Relaxed structures: amorphous B77N23 at 2.198 g/cm³

A learned potential made each cell by melting and quenching, and DFT then relaxed it at 0 K.

A cell of the glass, at a fixed density (B77N23), relaxed in r2SCAN+rVV10:
100
Lattice="9.5545 0 0 0 9.5545 0 0 0 9.5545" pbc="T T T"
B 3.177 0.814 0.008
B 2.628 2.358 0.096
B 1.77 9.283 0.14
B 1.059 6.903 0.194
B 0.266 4.061 0.395
B 3.572 7.699 0.458
B 6.23 3.068 0.761
N 2.082 7.925 0.785
B 6.715 4.777 1.043
B 5.455 5.68 1.032
B 0.29 5.742 1.082
B 1.606 2.99 1.211
B 4.382 9.183 1.189
B 2.197 1.298 1.334
B 3.965 6.232 1.288
B 8.96 3.039 1.359
B 8.433 4.753 1.439
B 4.991 7.487 1.714
B 6.198 2.31 2.275
B 5.661 3.991 2.32
B 5.568 9.031 2.302
B 7.985 2.143 2.448
B 2.143 8.15 2.393
B 1.142 5.467 2.548
B 2.927 5.466 2.455
B 2.267 0.274 2.676
B 2.104 3.776 2.675
B 7.151 4.978 2.823
B 8.583 3.799 2.941
B 3.788 8.919 2.896
B 6.457 0.754 3.003
B 4.033 4.241 3.029
B 3.663 7.088 2.953
B 6.982 3.324 3.438
B 1.922 6.711 3.374
B 5.115 7.78 3.523
B 0.555 4.188 3.609
B 8.31 1.09 3.764
B 5.456 1.778 3.936
B 7.127 6.267 3.906
B 3.354 3.027 4.031
B 3.536 5.86 4.123
B 3.068 0.525 4.187
B 0.593 5.892 4.207
B 1.614 3.037 4.301
N 9.511 0.636 4.426
N 6.234 7.345 4.376
B 1.274 1.345 4.535
N 4.036 1.685 4.456
B 8.681 6.681 4.538
B 6.795 1.037 4.718
N 6.414 2.67 4.768
B 4.224 4.291 4.808
B 1.97 6.248 5.141
N 8.463 7.977 5.137
B 7.049 8.293 5.143
B 9.549 8.946 5.22
B 1.221 4.496 5.363
B 2.767 3.633 5.525
B 5.671 3.759 5.513
B 2.208 0.239 5.685
B 3.214 5.307 5.746
N 6.515 9.532 5.758
N 1.21 8.666 5.916
B 3.867 1.602 6.048
B 1.516 7.311 6.378
B 1.756 1.576 6.567
N 0.398 4.256 6.556
N 2.858 2.615 6.656
N 6.076 4.512 6.672
B 5.794 0.353 6.894
N 5.002 1.539 6.954
N 3.838 5.857 6.986
B 9.384 3.032 7.086
B 5.277 5.632 7.14
B 7.403 4.406 7.261
N 0.536 1.784 7.365
B 0.074 5.371 7.443
N 7.998 3.117 7.499
N 8.189 5.567 7.625
B 3.062 6.867 7.646
N 6.039 6.68 7.778
B 1.197 6.654 8.001
B 7.48 6.73 7.975
B 3.259 2.97 8.116
B 5.303 7.78 8.124
B 9.455 0.835 8.23
B 4.899 2.413 8.151
B 7.349 2.16 8.326
N 5.81 9.142 8.272
N 8.011 0.883 8.508
N 3.88 7.831 8.459
N 8.089 7.944 8.468
B 7.339 9.183 8.551
B 9.525 7.97 8.761
N 0.603 9.289 8.899
N 6.055 2.502 8.985
B 4.309 9.293 9.023
B 1.208 5.222 9.08
B 2.16 3.856 9.252

A cell of the glass, at a fixed density (B77N23), relaxed in r2SCAN+rVV10:
100
Lattice="9.5545 0 0 0 9.5545 0 0 0 9.5545" pbc="T T T"
B 8.393 1.718 0.026
B 3.433 1.88 0.208
B 1.39 2.763 0.429
B 4.481 9.14 0.386
B 9.16 0.297 0.514
B 8.531 3.389 0.566
B 4.658 4.129 0.591
B 1.626 4.524 0.679
B 5.398 6.309 0.716
B 2.982 3.425 0.861
B 4.212 7.514 0.884
N 3.672 0.686 0.961
B 6.044 7.979 1.015
B 0.159 1.946 1.237
B 0.708 8.886 1.324
N 5.072 5.133 1.642
B 8.859 4.61 1.739
B 7.807 6.547 1.66
N 0.734 5.158 1.762
N 7.245 7.888 2.124
B 2.854 0.569 2.161
B 8.604 8.952 2.233
B 0.716 6.418 2.303
B 3.273 7.496 2.28
B 3.269 3.058 2.495
B 2.049 8.644 2.455
N 7.914 5.413 2.584
B 0.485 7.962 2.748
B 4.177 5.311 2.804
B 9.069 1.805 2.851
N 8.206 0.656 2.971
N 2.847 1.736 2.985
N 3.585 6.565 3.345
N 3.646 4.093 3.405
B 6.82 7.894 3.563
B 7.036 0.742 3.776
B 7.401 5.482 3.909
N 8.967 2.846 3.956
B 2.011 1.755 4.144
N 6.325 9.092 4.145
B 1.631 8.802 4.159
N 6.626 2.01 4.356
B 7.637 3.018 4.434
N 6.988 6.746 4.416
B 2.746 4.154 4.526
B 2.762 6.579 4.608
N 1.324 0.601 4.7
N 1.805 3.054 4.72
B 0.446 3.465 4.81
N 7.347 4.375 5.072
N 2.08 7.781 5.109
B 5.497 2.005 5.271
N 2.539 5.348 5.295
B 5.696 9.083 5.454
N 4.961 0.75 5.81
N 0.211 4.534 5.805
B 6.928 7.002 5.839
N 5.164 3.228 5.943
B 8.474 5.021 5.936
B 0.678 0.692 6.008
B 6.182 4.181 6.116
N 6.01 7.956 6.348
B 1.572 5.063 6.426
B 1.402 7.766 6.426
B 9.382 8.795 6.531
N 7.987 6.26 6.702
B 8.56 0.624 7
B 9.198 7.211 7.026
B 4.306 0.872 7.081
B 0.202 1.91 7.212
B 4.452 3.335 7.282
B 1.746 1.224 7.393
B 1.145 6.482 7.545
B 2.817 3.898 7.63
B 1.198 9.22 7.572
B 3.06 2.153 7.756
B 6.129 4.576 7.766
B 5.635 7.923 7.787
B 8.086 1.895 7.881
B 1.407 2.685 8.154
B 7.417 5.801 8.153
B 2.074 7.833 8.196
B 9.065 8.781 8.21
B 1.644 4.957 8.254
B 4.796 9.333 8.314
B 4.606 1.902 8.437
B 5.627 6.081 8.475
B 7.3 3.24 8.661
B 3.709 8.006 8.729
B 0.105 7.158 8.793
B 7.794 0.271 8.856
B 5.521 3.332 8.858
B 0.502 3.902 9.018
B 8.421 4.607 9.016
B 6.348 8.957 9.105
B 4.067 6.237 9.16
B 6.718 7.131 9.163
B 0.873 8.686 9.23
B 3.078 4.831 9.272
B 8.353 6.366 9.553

A cell of the glass, at a fixed density (B77N23), relaxed in r2SCAN+rVV10:
100
Lattice="9.5545 0 0 0 9.5545 0 0 0 9.5545" pbc="T T T"
B 7.642 1.414 0.073
N 0.641 7.274 0.121
B 8.847 4.045 0.33
B 5.287 7.856 0.305
B 6.908 8.172 0.28
N 3.994 2.058 0.394
B 9.141 2.137 0.46
B 2.573 2.388 0.454
B 3.54 6.926 0.607
B 7.523 2.929 0.876
B 1.121 6.033 0.865
B 6.671 6.536 0.927
B 7.411 0.027 1.188
N 2.531 6.175 1.222
N 4.227 8.058 1.226
B 0.648 8.271 1.167
B 9.377 0.212 1.451
B 4.828 1.925 1.549
B 9.491 5.002 1.618
B 6.449 1.571 1.727
N 1.964 2.071 1.731
B 0.504 1.77 1.88
B 9.056 3.204 1.967
B 8.329 5.828 2.498
B 2.344 6.943 2.519
N 1.162 7.776 2.526
B 7.335 3.162 2.594
B 6.789 6.346 2.59
B 4.415 8.065 2.689
B 8.289 9.122 2.684
B 6.593 0.156 2.838
N 4.242 2.208 2.809
B 2.793 2.021 2.878
B 9.505 0.728 3.304
B 8.88 4.348 3.281
B 7.095 4.763 3.251
N 3.538 7.059 3.342
N 5.554 8.694 3.284
B 8.075 7.443 3.39
B 0.076 8.186 3.401
B 6.741 1.814 3.566
B 4.099 5.708 3.737
B 8.417 2.222 3.807
B 6.308 7.533 3.844
B 5.816 5.775 3.868
B 7.89 0.616 4.044
B 4.944 2.127 4.035
N 3.314 4.596 4.092
N 2.447 1.482 4.18
B 1.299 0.679 4.459
B 9.065 3.472 4.703
B 3.632 1.41 5.002
B 6.943 5.026 5.127
B 8.935 7.703 5.099
B 7.264 7.831 5.211
B 6.058 2.252 5.299
B 3.21 4.538 5.454
B 6.248 6.564 5.473
B 7.87 9.335 5.481
N 1.358 9.465 5.694
B 7.908 6.416 5.949
N 9.483 3.619 6.025
B 6.282 3.801 6.02
N 3.759 0.488 6.071
B 1.136 4.454 6.212
N 3.716 5.736 6.241
B 0.169 8.784 6.175
B 6.544 0.997 6.343
N 1.257 5.919 6.262
B 2.621 9.149 6.302
N 2.374 3.715 6.38
B 5.155 5.659 6.485
B 2.578 6.529 6.502
B 0.067 6.743 6.474
B 5.046 0.25 6.646
N 2.833 7.902 7.045
B 7.734 0.129 7.165
B 8.918 3.077 7.29
B 5.306 4.154 7.305
B 7.17 3.565 7.649
B 2.808 3.351 7.688
B 8.467 6.321 7.662
N 5.076 8.793 7.654
B 7.441 1.814 7.775
B 4.016 7.851 7.811
N 4.257 3.383 7.921
B 9.218 9.191 7.867
B 9.008 1.355 8.32
B 8.494 4.631 8.27
B 7.847 8.039 8.272
B 9.477 7.528 8.404
B 6.262 8.629 8.396
B 5.378 5.743 8.483
B 0.43 2.94 8.713
N 1.929 2.946 8.805
B 4.829 2.577 8.945
N 4.401 6.843 8.873
B 6.479 2.593 8.974
B 7.138 4.226 9.308
N 6.318 5.469 9.519

A cell of the glass, at a fixed density (B77N23), relaxed in r2SCAN+rVV10:
100
Lattice="9.5545 0 0 0 9.5545 0 0 0 9.5545" pbc="T T T"
N 0.347 6.708 0.1
B 1.796 6.503 0.16
N 7.561 1.082 0.332
B 0.877 3.495 0.274
N 7.317 4.738 0.309
B 9.196 7.967 0.327
N 0.518 9.086 0.513
N 2.254 3.899 0.568
N 5.276 6.159 0.61
B 4.545 1.466 0.813
B 2.926 0.887 0.894
N 2.859 6.922 1.014
B 8.07 3.803 1.146
B 6.45 5.472 1.21
N 9.495 3.802 1.313
B 4.026 6.024 1.297
B 6.814 1.699 1.457
B 0.722 0.112 1.787
N 5.504 1.129 1.844
B 2.619 4.199 1.925
N 1.94 0.872 1.971
N 7.323 2.88 2.034
N 3.836 4.929 2.21
B 3.125 7.618 2.277
B 0.35 4.061 2.714
N 6.619 5.769 2.703
B 4.769 8.059 2.782
B 4.871 0.312 2.87
N 1.73 3.903 3.018
B 6.114 7.089 2.962
B 9.194 9.201 3.075
B 2.384 1.364 3.256
N 2.166 7.612 3.356
B 0.85 8.032 3.362
B 7.46 3.106 3.496
B 4.283 4.798 3.573
N 3.759 0.861 3.816
B 7.154 4.828 3.855
B 5.963 8.591 3.899
B 7.664 8.977 3.9
B 2.062 2.822 4.032
N 4.646 3.419 4.004
B 8.794 4.211 3.983
B 3.705 2.388 4.099
B 9.113 8.058 4.287
B 6.052 3.425 4.504
B 4.487 7.876 4.64
B 0.816 1.703 4.701
B 8.81 2.578 4.67
B 4.47 6.082 4.725
B 2.766 7.755 4.722
B 3.573 9.382 4.941
B 0.536 9.545 4.93
B 6.69 0.302 5.011
B 7.086 2.015 4.956
B 8.137 5.388 5.24
B 6.458 4.804 5.545
B 8.875 6.915 5.457
B 8.33 8.869 5.581
B 5.209 9.028 5.738
B 2.059 2.724 5.78
B 9.092 4.002 5.751
N 5.353 5.781 5.802
B 1.962 8.937 5.828
B 6.409 3.151 6.24
B 0.304 2.458 6.262
B 8.071 2.638 6.348
B 2.042 7.277 6.34
B 3.712 0.247 6.516
B 9.487 0.035 6.687
B 1.123 3.926 6.662
B 0.516 6.769 6.749
B 7.662 4.364 6.778
B 5.489 6.547 6.953
B 8.796 7.849 6.998
B 3.688 1.869 7.203
B 5.309 2.39 7.226
B 1.076 8.414 7.382
B 4.72 8.662 7.41
B 9.059 1.587 7.458
B 2.451 3.093 7.506
B 2.998 6.662 7.54
B 0.97 5.262 7.606
N 4.369 7.121 7.838
N 6.506 6.441 8.011
B 3.731 0.417 8.21
B 0.745 2.876 8.217
B 7.786 7.21 8.242
B 7.591 5.238 8.376
B 5.552 0.08 8.475
N 2.295 5.688 8.451
B 9.259 6.088 8.454
B 4.876 1.668 8.659
B 2.64 4.235 8.761
B 8.347 1.469 8.86
B 5.353 6.656 8.889
B 1.462 9.08 8.944
N 2.67 0.199 9.212
B 6.99 9.306 9.372
N 7.808 8.118 9.457
